Relaxed structures from a DFT study of HfCp2Me2 adsorbed on amorphous SiO2 with 4.1 OH per nm²

They can include metastable forms and reference structures, such as a clean host or a free molecule. Learned potentials proposed many of the starting structures, and made any amorphous part.

A slab (C12H28HfO60Si29), relaxed in r2SCAN+rVV10 with the first 34 atoms held:
130
Lattice="12.0481 0 0 -0.1842 12.0409 0 0 0 32" pbc="T T F"
H 6.495 8.504 5
H 1.397 2.37 5.221
H 5.891 4.253 5.189
H 11.44 11.547 5.236
O 0.269 11.591 5.618
O 0.771 2.226 5.933
O 8.161 3.645 6.092
H 10.633 4.226 6.212
Si 6.606 3.958 6.436
Si 6.571 8.685 6.449
Si 0.771 0.764 6.654
O 7.192 10.182 6.744
H 2.94 4.14 6.884
Si 9.444 3.98 7.027
O 5.941 2.668 7.147
O 7.549 7.546 7.092
O 5.076 8.57 7.086
O 2.237 0.405 7.21
O 6.488 5.182 7.481
O 9.145 0.083 7.704
O 11.695 0.874 7.784
O 9.067 5.368 7.81
O 3.884 10.753 7.875
O 9.703 2.679 7.951
Si 7.654 6.183 7.968
Si 7.948 10.878 8
Si 3.326 0.06 8.346
Si 10.2 1.178 8.301
Si 4.285 9.267 8.312
O 8.806 9.659 8.647
O 2.967 8.441 8.835
O 6.863 11.426 9.101
O 5.329 9.28 9.562
O 2.308 11.819 9.685
Si 3.025 4.304 8.33
O 3.025 5.898 8.468
O 4.471 1.164 8.661
Si 5.368 2.513 8.67
O 4.392 3.748 8.989
O 1.815 3.609 9.156
O 7.309 6.422 9.53
Si 2.849 7.025 9.582
O 6.531 2.611 9.815
O 10.356 1.092 9.901
Si 9.193 9.464 10.215
O 1.405 6.791 10.285
O 11.734 3.281 10.53
O 10.677 9.995 10.492
O 4.126 7.041 10.594
O 9.055 3.183 10.745
Si 1.299 3.326 10.665
O 8.998 7.949 10.708
Si 7.112 11.488 10.704
Si 10.463 2.367 10.905
Si 4.965 8.408 10.918
O 7.98 0.855 11.041
Si 7.632 2.43 10.994
Si 7.651 7.074 10.963
Si 1.999 0.291 11.132
O 8.168 10.347 11.104
O 1.955 1.928 11.208
O 0.317 11.812 11.353
O 6.41 7.997 11.495
O 1.67 4.584 11.654
O 5.867 11.341 11.729
Si 1.155 6.138 11.756
Si 11.424 10.588 11.795
O 3.99 9.274 11.868
O 7.924 6.019 12.146
O 0.265 9.349 12.326
O 2.751 11.633 12.262
O 10.733 1.849 12.402
O 11.693 6.177 12.352
O 7.202 2.756 12.523
O 1.952 7.184 12.729
O 10.351 11.229 12.852
Si 3.363 10.294 12.96
H 3.891 4.645 13.301
Si 1.161 8.48 13.364
Si 5.954 11.281 13.378
Si 10.371 0.699 13.48
H 8 10.364 13.502
H 2.885 1.996 13.557
H 4.878 3.227 13.56
Si 8.243 6.399 13.711
O 9.661 7.211 13.709
Si 11.162 6.642 13.849
O 8.82 0.98 13.869
Si 7.444 1.835 13.852
O 2.287 9.507 13.888
O 7.113 10.252 13.867
O 4.557 10.731 13.945
O 6.266 0.739 13.955
C 4.576 4.173 14.019
H 0.996 3.83 14.122
H 5.453 4.826 14.075
H 6.985 8.225 14.169
O 7.078 7.286 14.385
O 0.109 7.821 14.403
C 2.446 2.173 14.523
O 8.538 5.08 14.586
H 3.657 6.815 14.7
O 11.337 0.764 14.759
C 1.454 3.143 14.817
H 7.941 4.326 14.775
O 11.233 5.404 14.887
H 11.869 1.547 14.951
H 10.356 5.002 15.02
O 7.387 2.814 15.143
C 2.779 1.511 15.721
H 6.569 2.836 15.666
C 3.559 6.425 15.702
H 3.511 0.724 15.825
H 1.355 6.173 15.948
Hf 3.516 3.925 15.978
C 1.164 3.062 16.205
C 2.352 6.074 16.347
H 5.676 6.26 16.342
C 4.63 6.125 16.573
H 0.456 3.683 16.731
H 5.413 1.856 16.829
C 1.992 2.063 16.763
C 5.115 2.853 17.176
H 6.013 3.426 17.435
C 2.682 5.559 17.63
H 2.022 1.771 17.802
C 4.088 5.605 17.768
H 4.624 2.662 18.142
H 1.98 5.215 18.374
H 4.651 5.274 18.627

A slab (C12H28HfO60Si29), relaxed in r2SCAN+rVV10 with the first 34 atoms held:
130
Lattice="12.0481 0 0 -0.1842 12.0409 0 0 0 32" pbc="T T F"
H 6.495 8.504 5
H 1.397 2.37 5.221
H 5.891 4.253 5.189
H 11.44 11.547 5.236
O 0.269 11.591 5.618
O 0.771 2.226 5.933
O 8.161 3.645 6.092
H 10.633 4.226 6.212
Si 6.606 3.958 6.436
Si 6.571 8.685 6.449
Si 0.771 0.764 6.654
O 7.192 10.182 6.744
H 2.94 4.14 6.884
Si 9.444 3.98 7.027
O 5.941 2.668 7.147
O 7.549 7.546 7.092
O 5.076 8.57 7.086
O 2.237 0.405 7.21
O 6.488 5.182 7.481
O 9.145 0.083 7.704
O 11.695 0.874 7.784
O 9.067 5.368 7.81
O 3.884 10.753 7.875
O 9.703 2.679 7.951
Si 7.654 6.183 7.968
Si 7.948 10.878 8
Si 3.326 0.06 8.346
Si 10.2 1.178 8.301
Si 4.285 9.267 8.312
O 8.806 9.659 8.647
O 2.967 8.441 8.835
O 6.863 11.426 9.101
O 5.329 9.28 9.562
O 2.308 11.819 9.685
Si 3.018 4.301 8.332
O 3.004 5.896 8.469
O 4.47 1.167 8.663
Si 5.369 2.517 8.671
O 4.389 3.752 8.986
O 1.815 3.603 9.168
O 7.308 6.422 9.531
Si 2.849 7.024 9.585
O 6.531 2.624 9.815
O 10.35 1.086 9.9
Si 9.201 9.464 10.212
O 1.414 6.79 10.309
O 11.732 3.265 10.544
O 10.69 9.986 10.483
O 4.136 7.033 10.583
Si 1.297 3.316 10.676
O 8.996 7.95 10.708
Si 7.116 11.483 10.704
O 9.053 3.171 10.785
Si 10.461 2.347 10.919
Si 4.96 8.406 10.915
O 7.97 0.856 11.029
Si 7.618 2.428 11.009
Si 7.643 7.083 10.96
Si 2.018 0.29 11.139
O 8.191 10.359 11.104
O 1.964 1.925 11.227
O 0.337 11.802 11.352
O 6.409 8.013 11.491
O 1.66 4.571 11.673
O 5.877 11.314 11.731
Si 1.163 6.128 11.777
Si 11.453 10.569 11.781
O 3.965 9.262 11.854
O 7.897 6.034 12.156
O 0.298 9.323 12.291
O 2.767 11.628 12.267
O 10.753 1.803 12.403
O 11.693 6.174 12.366
O 7.152 2.735 12.53
O 1.957 7.164 12.761
O 10.417 11.199 12.876
Si 3.372 10.284 12.961
H 3.772 4.616 13.404
Si 1.176 8.474 13.362
Si 5.973 11.255 13.38
Si 10.348 0.669 13.483
H 8.03 10.379 13.554
H 3.975 1.982 13.653
Si 8.205 6.458 13.707
O 9.641 7.241 13.678
O 8.787 0.895 13.801
Si 11.141 6.686 13.832
Si 7.441 1.82 13.868
H 5.417 4.327 13.947
O 2.286 9.513 13.895
O 7.132 10.221 13.867
O 4.581 10.682 13.94
O 6.278 0.702 13.963
H 1.477 2.887 13.994
C 4.458 4.763 14.247
H 6.988 8.307 14.153
H 4.625 5.84 14.363
O 7.067 7.367 14.379
O 0.09 7.853 14.398
C 3.408 1.943 14.569
O 8.378 5.111 14.609
C 2.086 2.405 14.747
H 0.074 0.927 14.868
O 11.161 0.867 14.859
H 9.288 5.003 14.945
O 11.046 5.453 14.89
H 7.633 3.672 15.035
H 1.517 5.135 15.041
O 7.384 2.734 15.176
H 11.845 5.289 15.422
C 3.872 1.454 15.812
H 4.844 1.029 15.997
C 1.724 2.192 16.102
Hf 3.612 3.907 16.133
C 1.801 5.239 16.097
H 6.463 5.248 16.272
H 1.978 6.295 16.305
H 0.779 2.451 16.556
H 0.993 4.884 16.747
C 2.825 1.601 16.757
C 5.71 4.966 16.99
H 4.47 6.803 17.104
C 4.661 5.794 17.439
H 6.223 2.858 17.472
C 5.574 3.706 17.621
H 2.857 1.301 17.792
C 3.881 5.06 18.362
C 4.447 3.772 18.48
H 2.996 5.415 18.868
H 4.087 2.979 19.116
